Relaxed structures from a DFT study of these cases:
- solid Cu(C15H21N2)2 (C15H21N2 has SMILES CN=C(C=C(C)[N-]CC(C)C)c1ccccc1); molecular crystal, 2 formula units per primitive cell
- gaseous Cu(C15H21N2)2 (C15H21N2 has SMILES CN=C(C=C(C)[N-]CC(C)C)c1ccccc1); 2 formula units per primitive cell

They can include metastable forms, forms that only their symmetry keeps from distorting, and reference structures, such as a clean host or a free molecule. Many lattices were held, and may come from another functional.

The crystal (Cu(C15H21N2)2, net moment 2 μB), relaxed in rev-vdW-DF2 with the lattice free:
{"group": "C2/c", "cell": {"a": 20.25, "b": 13.906, "c": 9.818, "beta": 102.26}, "sites": [["C", "8f", 0.0125, 0.3192, 0.4253], ["C", "8f", 0.021, 0.3048, 0.9492], ["C", "8f", 0.0515, 0.4005, 0.9159], ["C", "8f", 0.0624, 0.0298, 0.6664], ["C", "8f", 0.0746, 0.2259, 0.9755], ["C", "8f", 0.1145, 0.2257, 0.4513], ["C", "8f", 0.1376, 0.0741, 0.3248], ["C", "8f", 0.1491, 0.2969, 0.5605], ["C", "8f", 0.1559, 0.1514, 0.418], ["C", "8f", 0.1945, 0.0101, 0.3052], ["C", "8f", 0.2005, 0.3903, 0.2406], ["C", "8f", 0.2041, 0.0812, 0.8667], ["C", "8f", 0.2092, 0.4815, 0.301], ["C", "8f", 0.2389, 0.0412, 0.2227], ["C", "8f", 0.2437, 0.3594, 0.1556], ["Cu", "4e", 0, 0.1459, 0.25], ["H", "8f", 0.01, 0.0272, 0.607], ["H", "8f", 0.0125, 0.4567, 0.8887], ["H", "8f", 0.0185, 0.2832, 0.6418], ["H", "8f", 0.0284, 0.3356, 0.1657], ["H", "8f", 0.0452, 0.3836, 0.4441], ["H", "8f", 0.0529, 0.1555, 0.9926], ["H", "8f", 0.0686, 0.0971, 0.7278], ["H", "8f", 0.0768, 0.3929, 0.8276], ["H", "8f", 0.0896, 0.4259, 0.0067], ["H", "8f", 0.0965, 0.0344, 0.5925], ["H", "8f", 0.099, 0.2201, 0.8855], ["H", "8f", 0.1142, 0.2423, 0.0687], ["H", "8f", 0.1223, 0.3038, 0.6467], ["H", "8f", 0.1514, 0.3697, 0.5168], ["H", "8f", 0.1605, 0.3427, 0.2602], ["H", "8f", 0.1704, 0.105, 0.9332], ["H", "8f", 0.176, 0.4935, 0.8682], ["H", "8f", 0.201, 0.2738, 0.6046], ["H", "8f", 0.2085, 0.1522, 0.4739], ["H", "8f", 0.2322, 0.1129, 0.1758], ["H", "8f", 0.2367, 0.2883, 0.1068], ["N", "8f", 0.0495, 0.2357, 0.3903], ["N", "8f", 0.0751, 0.0561, 0.2545]]}

A free molecule (30 C, 1 Cu, 42 H and 4 N atoms, net moment 1 μB), relaxed in rev-vdW-DF2:
77
pbc="F F F"
H -3.989 5.307 -4.565
H 4.217 -5.519 -4.083
H -1.637 4.657 -5.067
H -5.024 4.634 -2.401
H 1.895 -4.898 -4.739
H 5.137 -4.74 -1.903
H -0.333 3.326 -3.42
H -3.708 3.312 -0.749
H 0.509 -3.49 -3.23
H 3.738 -3.34 -0.389
H -1.006 4.197 0.173
H 0.99 -4.182 0.432
H 1.449 3.778 2.513
H -0.117 3.426 3.266
H 0.003 4.694 2.024
H -1.584 -3.652 2.616
H -0.06 -3.262 3.431
H -0.115 -4.589 2.249
H -2.514 0.807 -2.586
H -0.892 0.768 -3.316
H -1.427 -0.58 -2.283
H 2.646 -0.929 -2.407
H 1.064 -0.929 -3.223
H 1.546 0.47 -2.231
H 2.822 0.652 0.129
H 4.41 0.486 0.924
H 3.116 -0.703 1.243
H 4.671 0.996 3.399
H 3.41 -0.193 3.799
H 3.261 1.487 4.372
H -2.825 -0.648 0.012
H -3.176 0.759 1.041
H -4.453 -0.446 0.714
H -4.845 -0.834 3.193
H -3.605 0.375 3.6
H -3.489 -1.275 4.262
H 1.138 -0.033 2.669
H 1.034 1.582 3.398
H -1.276 0.162 2.601
H -1.214 -1.414 3.413
H 3.023 2.278 2.002
H -3.127 -2.181 1.949
C -3.416 4.724 -3.842
C 3.608 -4.902 -3.42
C -2.098 4.356 -4.124
C -3.995 4.347 -2.629
C 2.307 -4.55 -3.789
C 4.122 -4.466 -2.198
C -1.367 3.608 -3.202
C -3.26 3.606 -1.702
C 1.529 -3.759 -2.944
C 3.34 -3.681 -1.349
C -0.721 3.145 0.151
C 0.708 -3.133 0.343
C -1.941 3.226 -1.982
C 2.039 -3.317 -1.717
C -1.157 2.429 -0.982
C 1.204 -2.473 -0.8
C 0.06 2.684 1.233
C -0.128 -2.621 1.358
N -0.927 1.139 -1.203
N 0.988 -1.196 -1.095
N 0.493 1.432 1.338
N -0.565 -1.365 1.378
C 0.369 3.703 2.315
C -0.495 -3.585 2.471
C -1.466 0.511 -2.408
C 1.591 -0.626 -2.3
C 3.323 0.368 1.065
C 3.586 0.862 3.525
C -3.375 -0.319 0.905
C -3.767 -0.692 3.37
C 1.318 1.04 2.477
C -1.448 -0.918 2.452
C 2.833 1.214 2.24
C -2.949 -1.106 2.145
Cu -0.002 0.002 0.09

A free molecule (30 C, 1 Cu, 42 H and 4 N atoms, net moment 1 μB), relaxed in rev-vdW-DF2:
77
pbc="F F F"
H -4.519 5.128 -4.269
H 4.863 -5.157 -3.835
H -5.441 4.263 -2.123
H -2.128 4.721 -4.842
H 5.6 -4.276 -1.624
H 2.53 -4.754 -4.611
H -3.976 2.989 -0.561
H -0.674 3.439 -3.285
H 4.008 -2.991 -0.201
H 0.949 -3.462 -3.192
H -1.377 4.063 0.372
H 1.34 -4.06 0.516
H 1.194 3.951 2.458
H -0.108 3.223 3.416
H -0.473 4.54 2.271
H -1.4 -3.934 2.376
H -0.182 -3.199 3.436
H 0.277 -4.524 2.335
H -0.897 0.818 -3.282
H -1.379 -0.601 -2.319
H -2.542 0.726 -2.607
H 2.753 -0.744 -2.377
H 1.172 -0.841 -3.188
H 1.57 0.585 -2.198
H 4.105 -0.989 2.944
H 3.718 0.528 3.79
H 2.63 -0.877 3.936
H 4.197 0.207 0.64
H 3.905 1.743 1.498
H 2.836 1.252 0.156
H -2.954 0.904 3.692
H -4.026 -0.502 3.465
H -4.34 1.008 2.579
H -4.237 -0.204 0.284
H -4.019 -1.734 1.174
H -2.839 -1.252 -0.076
H 0.758 0.539 3.24
H 1.778 1.957 2.939
H -1.03 -0.516 3.168
H -2.021 -1.937 2.791
H 2.069 -0.727 1.512
H -2.189 0.737 1.326
C -3.88 4.567 -3.585
C 4.168 -4.591 -3.211
C -4.396 4.082 -2.382
C -2.54 4.335 -3.908
C 4.58 -4.098 -1.972
C 2.861 -4.361 -3.647
C -3.576 3.367 -1.506
C -1.724 3.614 -3.035
C 3.69 -3.377 -1.173
C 1.974 -3.635 -2.853
C -0.981 3.051 0.287
C 0.953 -3.048 0.391
C -2.235 3.124 -1.827
C 2.381 -3.136 -1.609
C -1.364 2.355 -0.879
C 1.432 -2.361 -0.744
C -0.112 2.634 1.322
C -0.001 -2.625 1.345
N -1.019 1.103 -1.162
N 1.114 -1.111 -1.063
N 0.463 1.437 1.35
N -0.577 -1.428 1.316
C 0.137 3.642 2.427
C -0.343 -3.625 2.433
C -1.484 0.49 -2.404
C 1.682 -0.506 -2.267
C 3.28 -0.322 3.239
C 3.41 0.88 1.018
C -3.542 0.344 2.947
C -3.485 -0.874 0.731
C 1.342 1.064 2.455
C -1.546 -1.047 2.34
C 2.501 0.158 2.013
C -2.662 -0.144 1.795
Cu -0.004 0 0.094
